Relaxed surfaces of Rh2In3Sb (Fmm2)

Miller indices refer to the conventional cell with roughly a = 8.9 Å, b = 5.8 Å, c = 9.2 Å. A slab's termination, or an adsorbate's site, needn't be the most stable one. Unless it was free, the lattice is the bulk crystal's, which may come from another functional.

A (100) slab with CO added as an adsorbate (1 C, 12 In, 1 O, 8 Rh and 4 Sb atoms), relaxed in RPBE with the first 14 atoms held:
26
Lattice="5.5367 0 0 -0.6059 9.9149 0 0 0 23.4778" pbc="T T F"
In 1.254 0.793 6.084
Sb 3.474 9.041 6.074
In 4.171 2.487 7.526
In 0.835 7.462 7.459
In 2.446 4.951 8.122
Rh 3.657 7.419 8.199
Rh 2.824 0.036 8.339
Rh 1.324 2.466 8.291
Rh 5.223 5.002 8.322
In -0.572 9.894 8.989
Sb 2.793 1.785 10.489
In -0.099 3.37 10.489
Sb 5.044 6.593 10.489
In 2.218 8.155 10.489
In -0.584 9.904 11.952
Rh 2.813 0.027 12.659
Rh 1.309 2.472 12.655
In 2.461 4.95 12.82
Rh 3.649 7.421 12.755
Rh -0.296 5.007 13.132
In 4.129 2.41 13.418
In 0.859 7.553 13.46
In 1.229 0.829 14.896
Sb 3.499 9.018 14.906
C 5.216 4.968 14.989
O 5.213 4.954 16.156

A (100) slab with CO added as an adsorbate (1 C, 12 In, 1 O, 8 Rh and 4 Sb atoms), relaxed in RPBE with the first 14 atoms held:
26
Lattice="5.5367 0 0 -0.6059 9.9149 0 0 0 23.4778" pbc="T T F"
In 1.254 0.793 6.084
Sb 3.474 9.041 6.074
In 4.171 2.487 7.526
In 0.835 7.462 7.459
In 2.446 4.951 8.122
Rh 3.657 7.419 8.199
Rh 2.824 0.036 8.339
Rh 1.324 2.466 8.291
Rh 5.223 5.002 8.322
In -0.572 9.894 8.989
Sb 2.793 1.785 10.489
In -0.099 3.37 10.489
Sb 5.044 6.593 10.489
In 2.218 8.155 10.489
In -0.593 9.902 12.003
Rh 2.839 0.016 12.648
Rh 1.279 2.451 12.655
In 2.29 4.937 12.67
Rh 5.072 5.069 12.824
Rh 3.681 7.422 13.209
In 4.114 2.495 13.466
In 0.93 7.593 13.468
C 4.286 5.961 14.491
In 1.238 0.931 14.94
Sb 3.401 9.339 15.094
O 4.249 5.694 15.649

A (100) slab (12 In, 8 Rh and 4 Sb atoms), relaxed in RPBE with the first 14 atoms held:
24
Lattice="5.5367 0 0 -0.6059 9.9149 0 0 0 23.4778" pbc="T T F"
In 1.254 0.793 6.084
Sb 3.474 9.041 6.074
In 4.171 2.487 7.526
In 0.835 7.462 7.459
In 2.446 4.951 8.122
Rh 3.657 7.419 8.199
Rh 2.824 0.036 8.339
Rh 1.324 2.466 8.291
Rh 5.223 5.002 8.322
In -0.572 9.894 8.989
Sb 2.793 1.785 10.489
In -0.099 3.37 10.489
Sb 5.044 6.593 10.489
In 2.218 8.155 10.489
In -0.569 9.886 11.976
Rh 2.824 0.031 12.644
Rh 1.322 2.459 12.684
Rh 5.214 5 12.655
Rh 3.65 7.418 12.781
In 2.437 4.945 12.855
In 4.17 2.481 13.458
In 0.82 7.451 13.542
In 1.241 0.806 14.899
Sb 3.45 9.026 14.912
